Relaxed point defects in BaZn2O3 (Cmc21)

Each is one defect in a periodic cell, named by the atoms that it adds and removes. Nearby atoms may have rearranged, and its site needn't be the most stable one. Unless it was free, the lattice is the bulk crystal's, which may come from another functional.

Li in place of one Zn atom (Ba12LiO36Zn23, charge +1), loosely relaxed in r2SCAN+rVV10:
72
Lattice="10.5042 0 0 0 0 -11.1512 5.2521 9.0342 -5.5756" pbc="T T T"
O 13.675 8.331 -14.775
O 7.703 8.513 -14.82
O 5.309 4.611 -13.99
Zn 12.445 7.095 -14.002
Zn 8.7 7.105 -13.864
Ba 5.419 7.281 -13.9
O 10.598 7.653 -13.909
O 2.882 4.934 -12.206
O 12.965 6.388 -12.146
O 7.468 3.63 -11.969
O 8.3 6.747 -11.984
O 5.187 1.375 -11.157
O 10.444 4.406 -11.177
O 5.303 7.324 -11.188
Ba 10.338 1.732 -11.081
Zn 7.086 1.922 -11.058
Zn 8.587 4.984 -11.103
Ba 10.634 7.612 -11.077
Zn 13.977 7.901 -11.086
Ba 5.245 4.656 -11.042
Zn 7.167 8.016 -11.04
Zn 3.332 1.55 -10.812
Li 12.198 4.863 -10.84
O 13.507 8.333 -9.256
O 7.47 2.287 -9.183
O 2.939 2.421 -9.194
O 8.133 5.386 -9.223
O 12.694 5.354 -9.169
O 7.52 8.418 -9.159
Ba 10.444 4.308 -8.372
O 5.262 4.573 -8.357
O 10.498 7.611 -8.372
Zn 8.591 0.993 -8.258
O 10.461 1.592 -8.347
Zn 7.15 4.01 -8.272
Zn 3.338 4.129 -8.259
Zn 12.398 7.049 -8.293
Zn 8.611 7.061 -8.291
Ba 5.275 7.275 -8.326
Zn 1.848 1.11 -8.215
Ba 5.208 1.296 -8.198
O 8.044 0.448 -6.441
O 3.093 3.63 -6.383
O 7.582 3.559 -6.403
O 8.246 6.669 -6.399
O 12.836 6.658 -6.445
O 2.125 0.735 -6.327
O 10.502 4.425 -5.657
Ba 5.317 4.747 -5.563
Zn 12.393 4.931 -5.623
O 5.304 7.419 -5.607
Ba 10.579 7.649 -5.551
O 5.182 1.301 -5.524
Ba 10.335 1.785 -5.526
Zn 7.067 1.872 -5.479
Zn 8.621 4.955 -5.48
Zn 13.92 7.945 -5.516
Zn 7.155 8 -5.51
Zn 3.318 1.958 -5.391
O 12.725 5.43 -3.783
O 7.502 2.314 -3.64
O 8.285 5.383 -3.594
O 2.973 2.448 -3.479
Zn 3.424 4.24 -2.883
O 10.445 1.626 -2.812
Zn 8.586 0.995 -2.713
Zn 1.809 1.079 -2.73
Ba 5.228 1.255 -2.734
Zn 7.187 4.022 -2.712
Ba 10.598 4.319 -2.71
O 8.136 0.591 -0.853
O 2.116 0.747 -0.822

Li in place of one Zn atom (Ba24LiO72Zn47, charge -1), relaxed in r2SCAN+rVV10:
144
Lattice="0 -12.0456 5.5756 10.5042 6.0228 5.5756 -10.5042 6.0228 5.5756" pbc="T T T"
O 3.187 2.001 1.973
O 0.181 -4.566 2.727
O 0.18 1.568 2.728
Ba -0.3 -1.842 2.84
Zn 1.996 0.757 2.871
Zn -1.723 1.174 2.855
O 2.586 -5.657 4.725
O 2.727 3.393 4.748
O -2.11 -5.05 4.762
O 2.745 -2.601 4.753
O -3.211 -2.028 4.778
O 2.473 0.388 4.762
O -2.058 0.971 4.78
O -7.784 3.396 4.753
O -3.217 3.981 4.792
O 7.321 4.006 4.774
O -0.18 -7.443 5.514
O -0.2 -1.607 5.529
O -5.078 1.444 5.515
O 5.423 1.487 5.512
O -0.183 4.521 5.492
Ba 0.364 -10.143 5.594
Li 1.757 -7.217 5.612
Ba 0.337 -4.471 5.595
Zn 3.499 -4.195 5.62
Ba -5.577 -1.264 5.61
Zn 1.7 -1.204 5.642
Ba 4.941 -1.25 5.595
Zn -6.987 1.825 5.626
Ba 0.297 1.802 5.568
Zn 3.503 1.816 5.634
Zn -8.808 4.839 5.643
Ba -5.588 4.774 5.604
Zn 1.734 4.842 5.622
Ba 4.94 4.761 5.573
Zn -2.032 5.256 5.649
Zn -2.031 -6.822 5.656
Zn -3.242 -3.779 5.677
Zn -2.012 -0.786 5.671
Zn -3.253 2.22 5.674
Zn 7.268 2.249 5.66
Zn 8.521 5.253 5.679
O 2.101 -7.008 7.493
O -2.555 -6.427 7.542
O 3.179 -3.989 7.549
O -8.403 -0.99 7.514
O 7.997 -0.423 7.549
O -7.315 2.037 7.537
O 7.761 2.595 7.548
O 2.065 5.027 7.539
O -2.514 5.602 7.544
O 3.19 8.048 7.549
O -2.78 -9.459 7.562
O -2.769 -3.42 7.568
O 2.047 -0.994 7.557
O -2.503 -0.429 7.562
O 3.186 2.007 7.552
O -2.776 2.583 7.561
O -8.469 5.022 7.562
O 8.024 5.599 7.567
Ba -0.249 -7.738 8.301
O -5.444 -7.507 8.316
O 5.075 -7.534 8.317
O 0.163 -4.565 8.32
Ba -0.308 -1.844 8.341
O -5.446 -1.508 8.289
O 5.07 -1.474 8.304
O 0.165 1.553 8.286
O 5.075 4.519 8.286
O -5.438 4.555 8.314
O 0.169 7.516 8.294
Zn 3.202 -8.273 8.428
Zn -3.521 -7.871 8.446
Zn 2.043 -5.305 8.428
Zn -1.765 -4.868 8.433
Ba -4.978 -4.787 8.388
Ba 5.546 -4.803 8.361
Zn 6.987 -1.851 8.438
Zn 1.985 0.762 8.441
Ba -4.976 1.2 8.41
Zn -1.737 1.155 8.433
Ba 5.553 1.23 8.38
Zn 8.76 1.156 8.434
Zn 3.239 3.765 8.433
Zn -3.529 4.173 8.432
Zn 6.988 4.177 8.432
Ba -0.306 4.251 8.367
Zn 2.014 6.782 8.434
Zn -1.748 7.179 8.428
Ba 5.545 7.23 8.386
Ba -4.967 7.263 8.378
Zn -7.293 -2.272 8.476
Zn 3.237 -2.244 8.454
Zn -3.536 -1.841 8.465
Zn -8.443 0.744 8.462
Zn -7.268 3.78 8.452
O -8.016 -5.652 10.33
O 2.522 -5.63 10.328
O -7.813 -2.657 10.316
O 2.74 -2.615 10.334
O 2.475 0.388 10.324
O 2.724 3.391 10.304
O -3.19 3.991 10.349
O 2.529 6.405 10.305
O -2.069 7.001 10.347
O -2.096 -5.026 10.353
O 8.497 -5.028 10.383
O -3.288 -1.999 10.392
O 7.26 -2.048 10.36
O -2.058 0.979 10.355
O -5.09 -4.595 11.1
O 5.431 -4.582 11.083
O -0.21 -1.573 11.07
O -5.076 1.511 11.104
O 5.413 1.487 11.084
O -0.175 4.502 11.07
O -0.193 10.425 11.095
Ba 0.293 -4.282 11.151
Zn -6.997 -4.193 11.189
Zn 3.523 -4.193 11.207
Zn -3.281 -3.764 11.244
Zn 7.26 -3.803 11.247
Ba -5.743 -1.221 11.187
Zn 1.7 -1.19 11.205
Ba 4.931 -1.23 11.187
Zn -2.043 -0.781 11.244
Ba 0.293 1.78 11.184
Zn 3.496 1.82 11.2
Zn -3.238 2.239 11.247
Zn 1.74 4.835 11.19
Zn -2.014 5.247 11.245
Ba 0.31 7.755 11.18
O -2.744 -3.425 13.125
O 2.039 -0.998 13.124
O -2.475 -0.408 13.147
O 3.17 2.005 13.111
O -2.753 2.592 13.135
O 0.184 1.561 13.878
Zn 3.227 -2.245 14.031
Zn -3.517 -1.839 13.998
Ba -0.31 -1.811 13.964
Zn 1.997 0.758 14.029
Zn -1.72 1.179 14.033
Ba -0.249 4.29 13.998
